Crystal record: K2NaP (P63/mmc)

This crystal was built from Rb2NaP (P63/mmc; itself a constructed crystal) by replacing Rb by K.

Method
GPAW relaxed the cell in PBEsol, with GPAW's PBE PAW data sets, plane waves to 500 eV, Gaussian smearing of 0.02 eV. A copy was also relaxed with the hybrid HSE06 (VASP), the machine-learned potential SevenNet-0 and r2SCAN (GPAW).

Computing times, on virtual CPUs of a shared Intel Xeon server
Method | k-points | One run
PBEsol (GPAW) | 6×6×3 | 3.8 min on 2 CPUs
r2SCAN (GPAW) | 6×6×3 | 5.4 min on 2 CPUs
B1WC (VASP) | 3×3×2 | not given
HSE06 (VASP) | 3×3×2 | not given
SevenNet-0 | n/a | under 1 s on 1 CPU
One run is the wall time to compute the 8-atom cell from scratch, at fixed geometry with those k-points, plus any analysis of its bands, orbitals and charges, which differs between methods. Semilocal runs correct the energies, forces and stresses of B1WC (VASP) and HSE06 (VASP) for a coarse k-mesh, and a single run's time leaves them out.

The formation energy's elemental references include orthorhombic P. The HSE06 k-mesh is coarse, which can put its gap about 0.05 eV off.

Properties
Property | Method and value
Band gap (eV) | PBEsol gives 0.43, HSE06 gives 0.98, r2SCAN gives 0.82
Formation energy (eV/atom) | PBEsol gives −0.287, HSE06 gives −0.305, SevenNet-0 gives −0.279, r2SCAN gives −0.414
Volume per atom (Å³) | PBEsol gives 29.56, HSE06 gives 30.54, SevenNet-0 gives 31.24, r2SCAN gives 30.08
Bulk modulus (GPa) | PBEsol gives 19, SevenNet-0 gives 19, r2SCAN gives 20
Harmonic-mean electron mass (m_e) | PBEsol gives 0.131, HSE06 gives 0.172, r2SCAN gives 0.182
Harmonic-mean hole mass (m_e) | PBEsol gives 0.96, HSE06 gives 0.95, r2SCAN gives 1.06

In PBEsol the gap is direct; the valence edge is mainly P p; the conduction edge is mainly P s, Na s and K s. Local-orbital BLYP+D3(BJ) in the program SIESTA disagrees on the formation energy, giving −0.589 eV/atom.

Stability
At 0 K, PBEsol finds no imaginary vibration at the zone centre.

Structure
The crystal is hexagonal, P63/mmc (No. 194), with a = 5.176 Å, c = 10.192 Å. Its sites are Na 2b (0, 0, 1/4); P 2c (1/3, 2/3, 1/4); K 4f (2/3, 1/3, 0.0852).